Relaxed structures from a DFT study of SiH4 adsorbed on fluorinated anatase TiO2(001), with 4.7 terminal F per nm²

They can include metastable forms and reference structures, such as a clean host or a free molecule. Learned potentials proposed many of the starting structures, and made any amorphous part.

A slab (F12H4O66SiTi36), relaxed in r2SCAN+rVV10 with the first 57 atoms held:
119
Lattice="11.3252 0 0 0 11.3252 0 0 0 27" pbc="T T F"
F 3.768 4.335 5.008
F 7.544 4.325 5
F 11.319 4.337 5.009
F 3.769 6.906 5.009
F 7.546 6.896 5.016
F 11.319 6.907 5.008
O 3.77 1.609 5.82
O 7.545 1.607 5.821
O 11.318 1.609 5.819
O 3.769 9.633 5.819
O 7.543 9.63 5.817
O 11.322 9.633 5.818
Ti 3.769 3.296 6.407
Ti 7.545 3.295 6.405
Ti 11.319 3.296 6.407
Ti 3.769 7.946 6.407
Ti 7.545 7.944 6.408
Ti 11.32 7.946 6.406
Ti 3.769 11.283 6.59
Ti 7.544 11.28 6.59
Ti 11.319 11.283 6.589
O 1.882 3.5 6.858
O 5.658 3.503 6.857
O 9.432 3.503 6.857
O 1.882 7.74 6.858
O 5.657 7.74 6.858
O 9.433 7.743 6.859
O 1.882 11.284 6.949
O 5.657 11.283 6.949
O 9.432 11.28 6.949
O 3.77 3.715 8.383
O 7.545 3.715 8.383
O 11.32 3.714 8.383
O 3.77 7.529 8.384
O 7.545 7.529 8.384
O 11.32 7.528 8.384
O 3.769 11.283 8.504
O 7.545 11.282 8.504
O 11.319 11.285 8.504
Ti 1.884 3.74 8.813
Ti 5.659 3.74 8.813
Ti 9.433 3.74 8.813
Ti 1.882 7.504 8.814
Ti 5.657 7.505 8.814
Ti 9.433 7.505 8.814
Ti 1.882 11.285 8.899
Ti 5.657 11.286 8.899
Ti 9.432 11.286 8.899
O 1.883 5.622 9.229
O 5.657 5.622 9.229
O 9.433 5.622 9.229
O 1.882 1.847 9.27
O 5.657 1.847 9.27
O 9.431 1.847 9.27
O 1.881 9.396 9.271
O 5.657 9.396 9.271
O 9.433 9.396 9.272
O 1.883 3.742 10.803
O 5.658 3.742 10.804
O 9.433 3.743 10.803
O 1.883 7.501 10.848
O 5.655 7.501 10.848
O 9.434 7.501 10.848
O 1.88 11.287 10.857
O 5.662 11.287 10.857
O 9.431 11.287 10.857
Ti 1.881 1.866 11.198
Ti 5.66 1.867 11.199
Ti 9.433 1.866 11.197
Ti 1.882 5.625 11.265
Ti 5.656 5.625 11.264
Ti 9.433 5.626 11.264
Ti 1.882 9.372 11.284
Ti 5.656 9.372 11.284
Ti 9.433 9.373 11.285
O 3.771 1.864 11.592
O 7.546 1.87 11.596
O 11.32 1.867 11.594
O 3.769 5.596 11.692
O 7.545 5.6 11.691
O 11.32 5.599 11.692
O 3.769 9.406 11.712
O 7.545 9.398 11.714
O 11.319 9.401 11.715
O 1.882 1.878 13.149
O 9.433 1.867 13.146
O 5.659 1.874 13.15
O 1.883 5.4 13.216
O 5.657 5.404 13.216
O 9.432 5.401 13.215
O 1.883 9.598 13.244
O 5.655 9.599 13.243
O 9.432 9.61 13.245
Ti 3.771 1.863 13.503
Ti 7.549 1.865 13.51
Ti 11.318 1.863 13.508
Ti 3.77 5.197 13.669
Ti 7.544 5.202 13.667
Ti 11.32 5.199 13.669
Ti 3.769 9.832 13.693
Ti 7.542 9.827 13.69
Ti 11.321 9.83 13.693
O 7.53 0.197 14.249
O 0.012 0.199 14.252
O 3.769 0.202 14.254
O 3.772 3.518 14.275
O 7.54 3.523 14.271
O 11.321 3.52 14.274
F 3.769 6.263 15.049
F 7.546 6.267 15.048
F 11.319 6.264 15.049
F 3.77 8.835 15.122
F 7.541 8.834 15.123
F 11.319 8.833 15.123
H 9.367 1.774 15.989
H 9.415 10.738 16.519
Si 9.045 0.753 17.024
H 7.592 0.817 17.304
H 9.814 1.075 18.247

A slab (F12H4O66SiTi36), relaxed in r2SCAN+rVV10 with the first 57 atoms held:
119
Lattice="11.3252 0 0 0 11.3252 0 0 0 27" pbc="T T F"
F 3.768 4.335 5.008
F 7.544 4.325 5
F 11.319 4.337 5.009
F 3.769 6.906 5.009
F 7.546 6.896 5.016
F 11.319 6.907 5.008
O 3.77 1.609 5.82
O 7.545 1.607 5.821
O 11.318 1.609 5.819
O 3.769 9.633 5.819
O 7.543 9.63 5.817
O 11.322 9.633 5.818
Ti 3.769 3.296 6.407
Ti 7.545 3.295 6.405
Ti 11.319 3.296 6.407
Ti 3.769 7.946 6.407
Ti 7.545 7.944 6.408
Ti 11.32 7.946 6.406
Ti 3.769 11.283 6.59
Ti 7.544 11.28 6.59
Ti 11.319 11.283 6.589
O 1.882 3.5 6.858
O 5.658 3.503 6.857
O 9.432 3.503 6.857
O 1.882 7.74 6.858
O 5.657 7.74 6.858
O 9.433 7.743 6.859
O 1.882 11.284 6.949
O 5.657 11.283 6.949
O 9.432 11.28 6.949
O 3.77 3.715 8.383
O 7.545 3.715 8.383
O 11.32 3.714 8.383
O 3.77 7.529 8.384
O 7.545 7.529 8.384
O 11.32 7.528 8.384
O 3.769 11.283 8.504
O 7.545 11.282 8.504
O 11.319 11.285 8.504
Ti 1.884 3.74 8.813
Ti 5.659 3.74 8.813
Ti 9.433 3.74 8.813
Ti 1.882 7.504 8.814
Ti 5.657 7.505 8.814
Ti 9.433 7.505 8.814
Ti 1.882 11.285 8.899
Ti 5.657 11.286 8.899
Ti 9.432 11.286 8.899
O 1.883 5.622 9.229
O 5.657 5.622 9.229
O 9.433 5.622 9.229
O 1.882 1.847 9.27
O 5.657 1.847 9.27
O 9.431 1.847 9.27
O 1.881 9.396 9.271
O 5.657 9.396 9.271
O 9.433 9.396 9.272
O 1.864 3.74 10.815
O 5.657 3.743 10.802
O 9.449 3.74 10.815
O 1.877 7.508 10.849
O 5.658 7.496 10.848
O 9.438 7.508 10.85
O 1.938 11.285 10.846
O 9.377 11.285 10.847
O 5.657 11.289 10.858
Ti 1.881 1.871 11.197
Ti 5.656 1.867 11.197
Ti 9.431 1.871 11.197
Ti 1.847 5.63 11.289
Ti 5.657 5.615 11.278
Ti 9.466 5.63 11.289
Ti 1.931 9.379 11.263
Ti 5.658 9.363 11.265
Ti 9.386 9.379 11.266
O 11.319 1.778 11.579
O 3.772 1.891 11.592
O 7.541 1.889 11.592
O 3.763 5.591 11.708
O 7.551 5.591 11.708
O 11.319 5.595 11.683
O 3.788 9.413 11.692
O 7.528 9.414 11.694
O 11.321 9.502 11.671
O 1.884 1.795 13.149
O 9.428 1.8 13.148
O 5.656 1.86 13.153
O 5.657 5.376 13.222
O 1.915 9.539 13.222
O 9.403 9.54 13.227
O 1.87 5.448 13.251
O 9.443 5.444 13.251
O 5.658 9.543 13.25
Ti 11.319 1.723 13.482
Ti 7.546 1.849 13.498
Ti 3.767 1.851 13.498
Ti 11.323 9.578 13.558
Ti 3.759 5.194 13.668
Ti 7.554 5.193 13.669
Ti 3.785 9.81 13.694
Ti 7.533 9.809 13.694
Ti 11.319 5.239 13.786
F 11.308 7.722 13.826
O 11.312 0.013 14.146
O 11.32 3.484 14.089
O 3.788 0.175 14.245
O 7.527 0.175 14.246
O 3.741 3.504 14.264
O 7.57 3.503 14.265
F 3.797 6.265 15.05
F 7.518 6.26 15.053
F 7.556 8.847 15.155
F 3.749 8.854 15.16
F 11.317 5.773 15.465
H 1.117 9.306 15.621
H 10.09 9.265 15.807
Si 0.011 9.198 16.621
H 0.109 7.91 17.328
H 0.081 10.373 17.513
